Relaxed surfaces of NiPdTe (P4/nmm)

Miller indices refer to the conventional cell with roughly a = 4.0 Å, c = 6.2 Å. A slab's termination, or an adsorbate's site, needn't be the most stable one. Unless it was free, the lattice is the bulk crystal's, which may come from another functional.

A (001) slab (6 Ni, 6 Pd and 6 Te atoms), relaxed in r2SCAN:
18
Lattice="4.0516 0 0 0 4.0516 0 0 0 30.1595" pbc="T T F"
Te 1.013 1.013 7.222
Pd 3.039 3.039 7.238
Ni 3.039 1.013 8.905
Ni 1.013 3.039 8.905
Te 3.039 3.039 10.545
Pd 1.013 1.013 10.651
Pd 3.039 3.039 13.324
Te 1.013 1.013 13.447
Ni 3.039 1.013 15.08
Ni 1.013 3.039 15.08
Te 3.039 3.039 16.713
Pd 1.013 1.013 16.836
Pd 3.039 3.039 19.508
Te 1.013 1.013 19.614
Ni 3.039 1.013 21.254
Ni 1.013 3.039 21.254
Pd 1.013 1.013 22.921
Te 3.039 3.039 22.938

A (100) slab (16 Ni, 16 Pd and 16 Te atoms), relaxed in r2SCAN with the first 18 atoms held:
48
Lattice="4.0516 0 0 0 12.3562 0 0 0 30.4863" pbc="T T F"
Ni 3.039 0 13.217
Pd 1.013 1.762 13.217
Te 1.013 4.546 13.217
Ni 3.039 6.178 13.217
Pd 1.013 7.94 13.217
Te 1.013 10.724 13.217
Ni 1.013 0 15.243
Te 3.039 1.632 15.243
Pd 3.039 4.416 15.243
Ni 1.013 6.178 15.243
Te 3.039 7.811 15.243
Pd 3.039 10.595 15.243
Ni 3.039 0 17.269
Pd 1.013 1.762 17.269
Te 1.013 4.546 17.269
Ni 3.039 6.178 17.269
Pd 1.013 7.94 17.269
Te 1.013 10.724 17.269
Te 3.039 1.932 6.942
Ni 1.013 0.847 7.695
Te 1.013 5.814 8.391
Pd 3.039 3.995 8.564
Te 1.013 11.042 8.878
Ni 3.039 0.402 9.061
Pd 1.013 8.393 9.62
Pd 1.013 2.483 9.714
Ni 3.039 6.292 9.717
Pd 3.039 10.556 10.625
Ni 1.013 12.266 11.145
Ni 1.013 6.064 11.152
Te 3.039 1.569 11.263
Pd 3.039 4.231 11.306
Te 3.039 8.004 11.404
Te 3.039 1.826 19.082
Te 3.039 7.747 19.223
Pd 3.039 10.409 19.18
Ni 1.013 6.088 19.342
Ni 1.013 12.242 19.335
Pd 3.039 4.378 19.861
Ni 3.039 0.114 20.77
Pd 1.013 8.661 20.772
Pd 1.013 2.215 20.866
Ni 3.039 6.58 21.425
Te 1.013 4.863 21.609
Pd 3.039 10.173 21.922
Te 1.013 11.992 22.095
Ni 1.013 7.025 22.791
Te 3.039 8.11 23.544

A (201) slab (12 Ni, 12 Pd and 12 Te atoms), relaxed in r2SCAN with the first 14 atoms held:
36
Lattice="4.0516 0 0 0 13.0035 0 0 0 25.8297" pbc="T T F"
Ni 1.013 4.924 10.99
Ni 3.039 11.426 10.99
Pd 3.039 6.598 11.539
Te 1.013 12.977 11.499
Pd 1.013 2.619 12.366
Te 3.039 9.243 12.406
Ni 3.039 4.293 12.915
Ni 1.013 10.794 12.915
Te 1.013 5.844 13.423
Pd 3.039 12.468 13.464
Te 3.039 2.11 14.331
Pd 1.013 8.489 14.291
Ni 1.013 3.661 14.84
Ni 3.039 10.163 14.84
Te 1.013 1.086 7.341
Ni 3.039 12.708 7.501
Te 1.013 6.273 8.374
Te 3.039 10.499 8.605
Pd 1.013 3.376 8.78
Ni 1.013 12.084 8.985
Pd 3.039 7.927 9.203
Ni 3.039 5.325 9.354
Pd 3.039 0.83 9.776
Pd 1.013 9.652 10.399
Te 3.039 3.28 10.613
Te 1.013 11.807 15.217
Pd 3.039 5.435 15.431
Pd 1.013 1.253 16.053
Ni 1.013 9.762 16.476
Pd 1.013 7.16 16.626
Ni 3.039 3.003 16.844
Pd 3.039 11.711 17.05
Te 1.013 4.588 17.225
Te 3.039 8.814 17.456
Ni 1.013 2.379 18.328
Te 3.039 0.998 18.488
